Relaxed structures from a DFT study of these cases:
- bis(cyclopentadienyl)cobalt adsorbed on a full inhibitor layer of acetic acid (bound by AcOH + OH* → C2H3O2* + H2O; 0.7 per nm²) on methylated amorphous SiO2 (a model of SiOCH), with 2.8 Si-CH3 and 1.4 OH per nm²
- the reaction O-H* + CoCp2 → O-Co(C5H5)* + CpH (CoCp2 = bis(cyclopentadienyl)cobalt) at a full inhibitor layer of acetic acid (bound by AcOH + OH* → C2H3O2* + H2O; 0.7 per nm²) on methylated amorphous SiO2 (a model of SiOCH), with 2.8 Si-CH3 and 1.4 OH per nm²
- the reaction [C2H3O2]* + CoCp2 → C5H5* + [C2H3O2]Co(C5H5) (CoCp2 = bis(cyclopentadienyl)cobalt) at a full inhibitor layer of acetic acid (bound by AcOH + OH* → C2H3O2* + H2O; 0.7 per nm²) on methylated amorphous SiO2 (a model of SiOCH), with 2.8 Si-CH3 and 1.4 OH per nm²

They can include metastable forms and reference structures, such as a clean host or a free molecule. Learned potentials proposed many of the starting structures, and made any amorphous part.

A slab (C16CoH32O57Si29, net moment 1 μB), relaxed in r2SCAN+rVV10 with the first 34 atoms held:
135
Lattice="12.0481 0 0 -0.1842 12.0409 0 0 0 27.5" pbc="T T F"
H 6.495 8.504 6
H 1.397 2.37 6.221
H 5.891 4.253 6.189
H 11.44 11.547 6.235
O 0.269 11.591 6.618
O 0.771 2.226 6.933
O 8.161 3.645 7.092
H 10.633 4.226 7.212
Si 6.606 3.958 7.436
Si 6.571 8.685 7.449
Si 0.771 0.764 7.654
O 7.192 10.182 7.743
H 2.94 4.14 7.884
Si 9.444 3.98 8.027
O 5.941 2.668 8.148
O 7.549 7.546 8.092
O 5.076 8.57 8.086
O 2.237 0.405 8.21
O 6.488 5.182 8.481
O 9.145 0.083 8.704
O 11.695 0.874 8.784
O 9.067 5.368 8.81
O 3.884 10.753 8.875
O 9.703 2.679 8.951
Si 7.654 6.183 8.968
Si 7.948 10.878 9
Si 3.326 0.06 9.347
Si 10.2 1.178 9.301
Si 4.285 9.267 9.312
O 8.806 9.659 9.647
O 2.968 8.441 9.835
O 6.863 11.426 10.101
O 5.329 9.28 10.562
O 2.308 11.819 10.685
Si 3.016 4.297 9.331
O 3.005 5.892 9.469
O 4.474 1.164 9.659
Si 5.365 2.514 9.668
O 4.387 3.748 9.989
O 1.807 3.591 10.153
O 7.303 6.461 10.514
Si 2.847 7.024 10.581
O 6.538 2.625 10.806
O 10.321 1.089 10.904
Si 9.201 9.484 11.216
O 1.404 6.79 11.29
O 11.73 3.262 11.537
O 10.673 10.029 11.505
O 4.135 7.03 11.58
Si 1.304 3.307 11.668
O 9.02 7.968 11.715
Si 7.088 11.467 11.715
Si 10.469 2.339 11.919
O 9.039 3.156 11.874
Si 7.678 7.089 11.946
Si 4.971 8.398 11.92
Si 7.576 2.411 12.034
Si 2.003 0.283 12.138
O 7.935 0.846 12.065
O 8.166 10.347 12.098
O 1.964 1.921 12.22
O 0.307 11.826 12.3
O 6.412 7.956 12.516
O 1.684 4.57 12.644
O 5.858 11.277 12.746
Si 1.151 6.116 12.751
Si 11.44 10.615 12.803
O 3.994 9.234 12.89
O 8.021 5.955 13.018
O 2.757 11.586 13.225
O 0.261 9.357 13.318
O 10.763 1.826 13.414
O 11.689 6.113 13.359
O 7.062 2.762 13.533
H 9.212 3.878 13.732
O 1.918 7.162 13.744
O 10.388 11.251 13.894
Si 3.349 10.272 13.967
Si 1.133 8.473 14.359
Si 5.95 11.253 14.411
Si 10.289 0.708 14.472
O 9.166 4.264 14.618
Si 8.496 5.756 14.563
H 7.061 9.124 14.677
H 8.267 10.4 14.734
O 8.757 1.018 14.831
O 6.213 0.734 14.937
Si 7.358 1.875 14.907
Si 11.299 6.464 14.939
O 2.28 9.467 14.892
O 9.705 6.786 14.973
C 7.261 10.132 15.045
O 4.524 10.718 14.959
O 1.008 0.103 15.259
H 6.205 5.442 15.33
O 0.059 7.833 15.393
H 6.771 7.085 15.624
C 7.058 6.032 15.672
H 11.377 4.158 15.799
O 11.086 0.968 15.896
H 0.876 5.007 16.017
C 0.338 0.643 16.104
C 11.837 5.109 16.066
H 7.219 10.112 16.137
H 10.314 9.739 16.265
C 7.227 2.781 16.496
H 6.311 3.369 16.547
H 8.079 3.423 16.696
H 7.26 5.788 16.714
H 11.576 5.347 17.1
H 7.171 2.022 17.281
C 10.475 10.078 17.277
C 0.805 1.054 17.458
H 0.724 2.14 17.548
H 9.411 6.65 17.54
H 1.833 0.738 17.607
H 8.682 11.376 17.663
H 0.326 9.074 17.835
H 7.272 8.229 17.94
C 9.597 10.939 18.032
C 11.565 9.735 18.1
H 0.149 0.617 18.212
C 9.147 7.124 18.472
C 8.025 7.995 18.677
Co 9.74 9.091 18.962
C 10.158 11.139 19.312
C 11.326 10.318 19.388
C 9.903 7.127 19.658
H 10.842 6.62 19.822
C 8.029 8.436 20.033
H 9.729 11.714 20.118
H -0.086 10.208 20.254
H 7.309 9.096 20.49
C 9.223 7.96 20.619
H 9.564 8.163 21.622

A slab (C16CoH32O57Si29, net moment 1 μB), relaxed in r2SCAN+rVV10 with the first 34 atoms held:
135
Lattice="12.0481 0 0 -0.1842 12.0409 0 0 0 27.5" pbc="T T F"
H 6.495 8.504 6
H 1.397 2.37 6.221
H 5.891 4.253 6.189
H 11.44 11.547 6.235
O 0.269 11.591 6.618
O 0.771 2.226 6.933
O 8.161 3.645 7.092
H 10.633 4.226 7.212
Si 6.606 3.958 7.436
Si 6.571 8.685 7.449
Si 0.771 0.764 7.654
O 7.192 10.182 7.743
H 2.94 4.14 7.884
Si 9.444 3.98 8.027
O 5.941 2.668 8.148
O 7.549 7.546 8.092
O 5.076 8.57 8.086
O 2.237 0.405 8.21
O 6.488 5.182 8.481
O 9.145 0.083 8.704
O 11.695 0.874 8.784
O 9.067 5.368 8.81
O 3.884 10.753 8.875
O 9.703 2.679 8.951
Si 7.654 6.183 8.968
Si 7.948 10.878 9
Si 3.326 0.06 9.347
Si 10.2 1.178 9.301
Si 4.285 9.267 9.312
O 8.806 9.659 9.647
O 2.968 8.441 9.835
O 6.863 11.426 10.101
O 5.329 9.28 10.562
O 2.308 11.819 10.685
Si 3.013 4.297 9.331
O 3.008 5.892 9.465
O 4.475 1.163 9.66
Si 5.365 2.514 9.668
O 4.383 3.745 9.99
O 1.801 3.596 10.152
O 7.308 6.459 10.517
Si 2.851 7.022 10.578
O 6.538 2.628 10.805
O 10.325 1.09 10.905
Si 9.199 9.482 11.216
O 1.41 6.79 11.291
O 11.729 3.263 11.55
O 10.669 10.036 11.5
O 4.141 7.027 11.575
Si 1.303 3.31 11.669
O 9.022 7.966 11.716
Si 7.087 11.466 11.715
Si 10.47 2.335 11.926
O 9.04 3.153 11.88
Si 4.975 8.394 11.917
Si 7.575 2.41 12.034
Si 7.682 7.086 11.951
Si 2.002 0.288 12.135
O 7.934 0.846 12.058
O 8.166 10.346 12.1
O 1.963 1.923 12.215
O 0.311 11.82 12.309
O 6.415 7.957 12.516
O 1.693 4.57 12.645
O 5.86 11.276 12.749
Si 1.163 6.116 12.752
Si 11.44 10.607 12.799
O 3.995 9.231 12.884
O 8.021 5.958 13.03
O 2.763 11.596 13.219
O 0.257 9.342 13.302
O 10.763 1.814 13.42
O 11.702 6.118 13.358
O 7.057 2.756 13.532
H 9.21 3.881 13.719
O 1.933 7.164 13.742
Si 3.351 10.277 13.949
O 10.405 11.239 13.908
Si 1.134 8.469 14.349
Si 5.947 11.254 14.414
Si 10.278 0.695 14.473
O 9.179 4.259 14.609
Si 8.51 5.754 14.573
H 8.253 10.348 14.726
O 8.739 0.992 14.809
H 7.002 9.111 14.767
O 6.197 0.735 14.941
Si 7.352 1.868 14.905
Si 11.312 6.463 14.939
O 2.268 9.486 14.87
O 9.721 6.783 14.972
O 4.517 10.717 14.953
C 7.245 10.131 15.07
O 1.045 0.327 15.271
H 6.229 5.453 15.417
O 0.073 7.832 15.396
H 11.412 4.15 15.749
C 7.102 6.035 15.712
H 6.821 7.089 15.671
O 11.043 0.967 15.917
H 0.897 5.01 16.024
C 0.332 0.837 16.1
C 11.855 5.098 16.052
H 4.438 8.252 16.124
H 7.225 10.176 16.163
C 7.244 2.772 16.495
H 6.339 3.376 16.554
H 8.108 3.4 16.687
H 7.338 5.806 16.751
H 2.157 10.76 16.938
H 11.567 5.305 17.085
H 2.152 7.217 17.106
C 4.295 7.9 17.134
H 7.181 2.013 17.279
C 0.775 1.4 17.41
H 0.514 2.459 17.444
H 1.844 1.265 17.537
H 4.636 11.535 17.593
C 3.075 7.336 17.654
C 2.576 10.723 17.931
H 6.28 8.26 18.087
H 0.238 0.909 18.222
C 5.269 7.891 18.161
C 3.902 11.152 18.286
Co 3.596 9.099 18.658
C 3.28 7.044 19.013
C 1.906 10.298 19.112
H 0.901 9.907 19.169
C 4.62 7.449 19.347
H 2.548 6.658 19.705
C 4.084 10.883 19.653
C 2.86 10.315 20.159
H 4.989 11.033 20.222
H 5.07 7.379 20.326
H 2.695 9.989 21.175

A slab (C16CoH32O57Si29, net moment 1 μB), relaxed in r2SCAN+rVV10 with the first 34 atoms held:
135
Lattice="12.0481 0 0 -0.1842 12.0409 0 0 0 27.5" pbc="T T F"
H 6.495 8.504 6
H 1.397 2.37 6.221
H 5.891 4.253 6.189
H 11.44 11.547 6.235
O 0.269 11.591 6.618
O 0.771 2.226 6.933
O 8.161 3.645 7.092
H 10.633 4.226 7.212
Si 6.606 3.958 7.436
Si 6.571 8.685 7.449
Si 0.771 0.764 7.654
O 7.192 10.182 7.743
H 2.94 4.14 7.884
Si 9.444 3.98 8.027
O 5.941 2.668 8.148
O 7.549 7.546 8.092
O 5.076 8.57 8.086
O 2.237 0.405 8.21
O 6.488 5.182 8.481
O 9.145 0.083 8.704
O 11.695 0.874 8.784
O 9.067 5.368 8.81
O 3.884 10.753 8.875
O 9.703 2.679 8.951
Si 7.654 6.183 8.968
Si 7.948 10.878 9
Si 3.326 0.06 9.347
Si 10.2 1.178 9.301
Si 4.285 9.267 9.312
O 8.806 9.659 9.647
O 2.968 8.441 9.835
O 6.863 11.426 10.101
O 5.329 9.28 10.562
O 2.308 11.819 10.685
Si 3.015 4.296 9.331
O 3.004 5.891 9.469
O 4.474 1.164 9.66
Si 5.366 2.514 9.668
O 4.387 3.748 9.99
O 1.806 3.588 10.151
O 7.303 6.461 10.515
Si 2.847 7.024 10.58
O 6.538 2.626 10.807
O 10.322 1.089 10.904
Si 9.202 9.483 11.216
O 1.404 6.792 11.291
O 11.731 3.263 11.541
O 10.674 10.028 11.505
O 4.136 7.029 11.579
Si 1.305 3.305 11.668
O 9.021 7.966 11.716
Si 7.088 11.466 11.716
Si 10.469 2.339 11.92
O 9.039 3.156 11.877
Si 7.677 7.09 11.947
Si 4.97 8.398 11.92
Si 7.576 2.41 12.034
Si 2.005 0.283 12.139
O 7.936 0.845 12.062
O 8.167 10.346 12.099
O 1.966 1.921 12.221
O 0.309 11.823 12.303
O 6.412 7.959 12.516
O 1.689 4.57 12.642
O 5.86 11.276 12.748
Si 1.155 6.114 12.75
Si 11.442 10.611 12.803
O 3.992 9.233 12.89
O 8.014 5.956 13.023
O 2.759 11.585 13.226
O 0.263 9.352 13.317
O 10.763 1.823 13.415
O 11.692 6.111 13.356
O 7.061 2.757 13.535
H 9.205 3.88 13.728
O 1.923 7.159 13.744
O 10.395 11.246 13.9
Si 3.35 10.271 13.968
Si 1.136 8.469 14.359
Si 5.952 11.25 14.414
Si 10.29 0.705 14.473
O 9.166 4.264 14.615
Si 8.497 5.757 14.566
H 7.052 9.118 14.681
H 8.268 10.387 14.73
O 8.754 1.006 14.825
O 6.211 0.731 14.943
Si 7.36 1.87 14.908
Si 11.304 6.458 14.936
O 2.278 9.468 14.893
O 9.709 6.786 14.969
C 7.262 10.125 15.047
O 4.525 10.713 14.961
O 1.022 0.161 15.264
H 6.205 5.473 15.357
O 0.064 7.827 15.394
C 7.075 6.039 15.695
H 6.811 7.099 15.674
H 11.384 4.146 15.77
O 11.079 0.979 15.898
H 0.875 4.999 16.024
C 0.34 0.693 16.105
C 11.835 5.096 16.057
H 7.225 10.107 16.139
H 10.31 9.743 16.276
C 7.242 2.777 16.497
H 6.342 3.391 16.544
H 8.11 3.398 16.699
H 7.289 5.769 16.729
H 11.555 5.317 17.09
H 7.163 2.021 17.282
C 10.476 10.099 17.283
C 0.797 1.135 17.452
H 0.657 2.215 17.539
H 9.403 6.746 17.474
H 1.841 0.874 17.597
H 8.656 11.361 17.673
H 0.386 9.181 17.808
C 9.591 10.957 18.032
H 7.263 8.238 18.132
C 11.607 9.815 18.084
H 0.17 0.666 18.213
C 9.213 7.167 18.449
C 8.079 7.988 18.795
Co 9.814 9.101 18.973
C 10.151 11.16 19.306
C 11.363 10.388 19.367
H 11.008 6.591 19.631
C 10.053 7.091 19.573
H 9.715 11.723 20.118
C 8.201 8.374 20.151
H -0.037 10.306 20.227
C 9.463 7.898 20.606
H 7.52 9.005 20.701
H 9.885 8.069 21.585

A slab (C16CoH32O57Si29, net moment 1 μB), relaxed in r2SCAN+rVV10 with the first 34 atoms held:
135
Lattice="12.0481 0 0 -0.1842 12.0409 0 0 0 27.5" pbc="T T F"
H 6.495 8.504 6
H 1.397 2.37 6.221
H 5.891 4.253 6.189
H 11.44 11.547 6.235
O 0.269 11.591 6.618
O 0.771 2.226 6.933
O 8.161 3.645 7.092
H 10.633 4.226 7.212
Si 6.606 3.958 7.436
Si 6.571 8.685 7.449
Si 0.771 0.764 7.654
O 7.192 10.182 7.743
H 2.94 4.14 7.884
Si 9.444 3.98 8.027
O 5.941 2.668 8.148
O 7.549 7.546 8.092
O 5.076 8.57 8.086
O 2.237 0.405 8.21
O 6.488 5.182 8.481
O 9.145 0.083 8.704
O 11.695 0.874 8.784
O 9.067 5.368 8.81
O 3.884 10.753 8.875
O 9.703 2.679 8.951
Si 7.654 6.183 8.968
Si 7.948 10.878 9
Si 3.326 0.06 9.347
Si 10.2 1.178 9.301
Si 4.285 9.267 9.312
O 8.806 9.659 9.647
O 2.968 8.441 9.835
O 6.863 11.426 10.101
O 5.329 9.28 10.562
O 2.308 11.819 10.685
Si 3.026 4.284 9.322
O 3.059 5.881 9.445
O 4.477 1.157 9.66
Si 5.366 2.51 9.66
O 4.385 3.735 9.997
O 1.812 3.556 10.116
O 7.321 6.367 10.548
Si 2.867 7.011 10.548
O 6.55 2.642 10.766
O 10.356 1.104 10.905
O 1.403 6.75 11.201
Si 9.18 9.466 11.21
O 10.659 9.976 11.528
Si 1.335 3.279 11.642
O 11.764 3.276 11.558
O 4.124 7.04 11.586
O 9.005 7.935 11.625
O 9.064 3.198 11.743
Si 7.095 11.495 11.73
Si 10.469 2.382 11.901
Si 4.993 8.391 11.92
O 7.949 0.884 12.017
Si 7.625 2.463 11.96
Si 7.705 7.029 11.973
Si 1.961 0.252 12.126
O 8.153 10.345 12.098
O 1.954 1.886 12.216
O 0.272 11.78 12.285
O 6.425 7.922 12.498
O 1.802 4.545 12.577
Si 1.197 6.064 12.654
Si 11.405 10.584 12.822
O 5.907 11.342 12.832
O 4.068 9.23 12.947
O 8.117 6.061 13.192
O 2.673 11.509 13.208
O 11.744 5.974 13.257
O 10.705 1.866 13.415
O 7.119 2.858 13.448
O 0.186 9.334 13.426
O 1.924 7.149 13.634
H 10.059 8.343 13.941
O 10.361 11.26 13.888
Si 3.308 10.241 13.975
H 8.444 9.014 14.055
Si 10.209 0.713 14.42
Si 1.094 8.367 14.36
H 4.558 7.35 14.507
C 9.149 8.35 14.54
Si 5.839 11.439 14.495
O 8.654 0.963 14.721
H 4.993 4.72 14.67
Si 8.574 6.605 14.705
Si 7.357 1.974 14.812
O 6.087 0.967 14.928
Si 11.526 6.056 14.9
O 2.257 9.376 14.886
O 4.398 10.862 14.974
O 0.952 0.422 15.204
O 9.957 5.814 15.17
H 8.063 10.622 15.328
H 0.136 3.764 15.418
C 4.41 6.751 15.389
O 0.076 7.559 15.353
H 6.794 9.386 15.438
C 4.638 5.343 15.478
H 9.399 8.757 15.52
C 7.009 10.453 15.508
H 1.514 4.859 15.628
C 0.438 4.75 15.778
O 7.461 6.337 15.785
O 10.934 0.947 15.903
C 0.213 0.775 16.089
H 8.526 3.617 16.125
C 7.6 3.052 16.266
H 6.804 3.781 16.408
H 6.781 10.763 16.534
C 4.028 7.228 16.655
C 4.385 4.935 16.807
Co 5.953 6.346 16.788
H 0.243 4.8 16.853
H 3.806 8.252 16.91
H 7.7 2.444 17.168
H 4.47 3.933 17.201
C 0.631 1.078 17.492
C 4.059 6.11 17.549
H 1.694 0.887 17.609
H 0.409 2.123 17.714
H 8.699 5.124 17.775
H 9.954 7.425 18.007
H 8.012 9.177 17.971
H 0.052 0.471 18.19
C 8.912 7.224 18.22
C 7.913 8.123 18.189
C 6.64 7.453 18.43
C 8.378 5.859 18.516
H 3.851 6.147 18.609
C 6.882 6.071 18.58
H 5.764 7.979 18.787
H 6.26 5.408 19.169
H 8.732 5.496 19.492

A slab (C11CoH26O57Si29, net moment 1 μB), relaxed in r2SCAN+rVV10 with the first 34 atoms held:
124
Lattice="12.0481 0 0 -0.1842 12.0409 0 0 0 27.5" pbc="T T F"
H 6.495 8.504 6
H 1.397 2.37 6.221
H 5.891 4.253 6.189
H 11.44 11.547 6.235
O 0.269 11.591 6.618
O 0.771 2.226 6.933
O 8.161 3.645 7.092
H 10.633 4.226 7.212
Si 6.606 3.958 7.436
Si 6.571 8.685 7.449
Si 0.771 0.764 7.654
O 7.192 10.182 7.743
H 2.94 4.14 7.884
Si 9.444 3.98 8.027
O 5.941 2.668 8.148
O 7.549 7.546 8.092
O 5.076 8.57 8.086
O 2.237 0.405 8.21
O 6.488 5.182 8.481
O 9.145 0.083 8.704
O 11.695 0.874 8.784
O 9.067 5.368 8.81
O 3.884 10.753 8.875
O 9.703 2.679 8.951
Si 7.654 6.183 8.968
Si 7.948 10.878 9
Si 3.326 0.06 9.347
Si 10.2 1.178 9.301
Si 4.285 9.267 9.312
O 8.806 9.659 9.647
O 2.968 8.441 9.835
O 6.863 11.426 10.101
O 5.329 9.28 10.562
O 2.308 11.819 10.685
Si 3.031 4.281 9.319
O 3.067 5.878 9.437
O 4.477 1.158 9.66
Si 5.366 2.508 9.659
O 4.391 3.737 10.002
O 1.821 3.542 10.106
O 7.317 6.378 10.54
Si 2.866 7.009 10.538
O 6.551 2.634 10.765
O 10.35 1.099 10.905
O 1.396 6.746 11.172
Si 9.17 9.471 11.217
O 11.769 3.264 11.539
O 10.641 9.999 11.548
Si 1.34 3.273 11.633
O 4.124 7.036 11.576
O 9.006 7.942 11.643
O 9.067 3.2 11.717
Si 7.086 11.499 11.73
Si 10.47 2.385 11.891
Si 4.994 8.385 11.922
O 7.943 0.885 12.043
Si 7.633 2.468 11.952
Si 7.709 7.025 11.967
Si 1.957 0.246 12.129
O 8.132 10.34 12.104
O 1.962 1.883 12.217
O 0.263 11.788 12.296
O 6.424 7.904 12.499
O 1.797 4.55 12.553
Si 1.185 6.068 12.628
Si 11.377 10.611 12.845
O 5.883 11.352 12.817
O 4.078 9.218 12.96
H 4.763 5.044 13.135
O 8.125 6.009 13.139
O 11.732 5.967 13.221
O 2.665 11.489 13.205
O 10.691 1.894 13.414
O 7.137 2.899 13.435
O 0.136 9.36 13.475
O 1.9 7.168 13.6
O 10.324 11.306 13.898
Si 3.304 10.226 13.981
H 9.965 8.336 14.11
H 8.301 8.884 14.135
C 4.526 5.039 14.188
Si 10.196 0.762 14.441
Si 1.07 8.366 14.359
Si 5.824 11.462 14.479
C 9.017 8.251 14.643
H 4.29 2.88 14.659
Si 8.547 6.468 14.688
H 4.672 7.209 14.749
O 8.652 1.063 14.783
Si 7.319 2.023 14.806
O 6.059 1.003 14.881
Si 11.529 6.021 14.869
O 2.248 9.361 14.883
C 4.28 3.909 14.986
C 4.479 6.19 15.045
O 4.393 10.872 14.969
O 9.967 5.744 15.132
O 0.961 0.512 15.163
H 8.079 10.649 15.199
O 0.063 7.525 15.336
H 0.128 3.726 15.353
H 1.527 4.799 15.525
H 6.791 9.474 15.51
C 7.041 10.534 15.485
C 0.455 4.706 15.711
Co 5.941 4.968 15.717
O 7.418 6.034 15.712
H 9.173 8.636 15.652
O 10.947 0.983 15.91
C 0.232 0.824 16.072
H 8.236 3.831 16.234
C 7.444 3.086 16.306
C 4.048 4.352 16.339
C 4.133 5.759 16.369
H 6.921 10.92 16.502
H 6.492 3.554 16.681
H 0.295 4.752 16.79
H 7.682 2.435 17.155
H 3.846 3.707 17.182
H 4.03 6.394 17.235
C 0.667 1.086 17.477
H 1.738 0.934 17.565
H 0.404 2.109 17.75
H 0.13 0.423 18.156

A slab (C16CoH32O57Si29, net moment 1 μB), relaxed in r2SCAN+rVV10 with the first 34 atoms held:
135
Lattice="12.0481 0 0 -0.1842 12.0409 0 0 0 27.5" pbc="T T F"
H 6.495 8.504 6
H 1.397 2.37 6.221
H 5.891 4.253 6.189
H 11.44 11.547 6.235
O 0.269 11.591 6.618
O 0.771 2.226 6.933
O 8.161 3.645 7.092
H 10.633 4.226 7.212
Si 6.606 3.958 7.436
Si 6.571 8.685 7.449
Si 0.771 0.764 7.654
O 7.192 10.182 7.743
H 2.94 4.14 7.884
Si 9.444 3.98 8.027
O 5.941 2.668 8.148
O 7.549 7.546 8.092
O 5.076 8.57 8.086
O 2.237 0.405 8.21
O 6.488 5.182 8.481
O 9.145 0.083 8.704
O 11.695 0.874 8.784
O 9.067 5.368 8.81
O 3.884 10.753 8.875
O 9.703 2.679 8.951
Si 7.654 6.183 8.968
Si 7.948 10.878 9
Si 3.326 0.06 9.347
Si 10.2 1.178 9.301
Si 4.285 9.267 9.312
O 8.806 9.659 9.647
O 2.968 8.441 9.835
O 6.863 11.426 10.101
O 5.329 9.28 10.562
O 2.308 11.819 10.685
Si 2.989 4.293 9.335
O 3.022 5.89 9.462
O 4.476 1.156 9.657
Si 5.357 2.514 9.667
O 4.351 3.725 9.992
O 1.757 3.633 10.17
O 7.319 6.462 10.52
Si 2.854 7.021 10.57
O 6.511 2.628 10.813
O 10.3 1.058 10.9
Si 9.2 9.502 11.219
O 1.403 6.79 11.262
O 10.667 10.068 11.501
O 11.718 3.17 11.642
O 4.129 7.035 11.587
Si 1.279 3.311 11.69
O 9.023 7.986 11.732
Si 7.084 11.487 11.709
O 9.022 3.167 11.77
Si 4.977 8.397 11.917
Si 10.4 2.277 11.97
Si 7.579 2.443 12.025
Si 7.693 7.086 11.954
Si 2.008 0.321 12.122
O 7.893 0.864 12.107
O 8.162 10.365 12.097
O 2.034 1.957 12.221
O 0.299 11.923 12.295
O 6.413 7.944 12.519
O 1.647 4.588 12.665
Si 1.135 6.143 12.726
O 5.831 11.264 12.709
Si 11.427 10.699 12.782
O 3.999 9.245 12.887
O 8.039 5.953 13.037
O 11.663 6.185 13.306
O 0.326 9.46 13.255
O 2.715 11.617 13.256
O 10.463 1.778 13.465
O 7.099 2.829 13.527
O 1.904 7.2 13.713
Si 3.364 10.294 13.948
O 10.446 11.314 13.911
H 9.375 3.797 14.088
Si 1.137 8.533 14.3
Si 5.963 11.274 14.365
Si 8.48 5.808 14.596
H 7.019 9.12 14.607
H 8.249 10.365 14.595
Si 10.36 0.705 14.774
O 6.292 0.745 14.869
Si 7.36 1.97 14.926
O 9.085 4.31 14.851
Si 11.296 6.552 14.883
O 2.285 9.508 14.887
O 4.524 10.778 14.941
H 2.326 2.238 15.002
O 9.704 6.84 14.953
C 7.257 10.121 14.969
O 8.818 1.281 15.133
O 11.982 1.369 15.183
O 0.036 7.932 15.327
H 6.177 5.638 15.417
H 6.836 7.26 15.628
C 7.067 6.196 15.705
H 2.507 0.685 15.796
H 11.434 4.26 15.801
C 2.134 1.704 15.933
H 0.947 5.106 15.852
C 11.916 5.217 15.992
H 7.263 10.104 16.061
H 0.01 10.522 16.115
H 9.416 10.958 16.079
C 0.664 1.638 16.197
H 5.864 3.443 16.154
C 6.792 2.924 16.398
C 10.148 11.676 16.466
H 2.656 2.165 16.767
H 7.508 3.647 16.772
H 7.29 5.983 16.752
C 11.401 10.993 16.832
H 11.75 5.498 17.033
H 6.556 2.202 17.183
O 0.254 1.876 17.352
H 9.664 4.32 17.567
C 9.819 0.145 17.768
H 8.762 0.33 17.912
C 11.637 11.091 18.164
Co 10.772 1.855 18.44
C 9.871 3.766 18.47
H 0.457 10.717 18.69
H 8.033 2.552 18.752
C 10.537 11.797 18.784
H -0.062 4.33 18.934
C 9.023 2.822 19.077
C 11.103 3.769 19.196
H 10.319 11.737 19.841
C 9.73 2.243 20.183
C 11.001 2.856 20.28
H 9.346 1.47 20.831
H 11.771 2.624 20.998

A molecule (C7CoH8O2, net moment 1 μB), relaxed in r2SCAN+rVV10:
18
C7CoH8O2
C 1.787 -2.913 -0.92
C 1.301 -1.639 -0.278
O 0.178 -1.191 -0.814
O 1.878 -1.083 0.636
H 2.72 -3.23 -0.463
H 1.926 -2.758 -1.991
H 1.032 -3.692 -0.806
Co -0.769 0.262 -0.413
C -2 1.926 -0.098
C -1.956 1.134 1.088
C -0.603 1.008 1.468
C 0.197 1.776 0.533
C -0.677 2.363 -0.407
H -2.887 2.157 -0.668
H -2.799 0.656 1.561
H -0.209 0.417 2.279
H 1.273 1.838 0.545
H -0.392 2.969 -1.253

A molecule (C7CoH8O2, net moment 1 μB), relaxed in r2SCAN+rVV10:
18
C7CoH8O2
C -0.93 -1.249 -3.108
C -0.547 -0.729 -1.767
O -1.123 0.284 -1.254
O 0.389 -1.259 -1.086
H -0.738 -2.318 -3.166
H -0.316 -0.752 -3.861
H -1.974 -1.025 -3.316
Co 0.115 0.138 0.236
C -0.028 1.741 1.49
C -0.638 0.595 2.108
C 0.343 -0.408 2.219
C 1.567 0.11 1.67
C 1.345 1.453 1.267
H -0.535 2.657 1.227
H -1.679 0.504 2.377
H 0.192 -1.411 2.588
H 2.491 -0.439 1.569
H 2.067 2.108 0.806
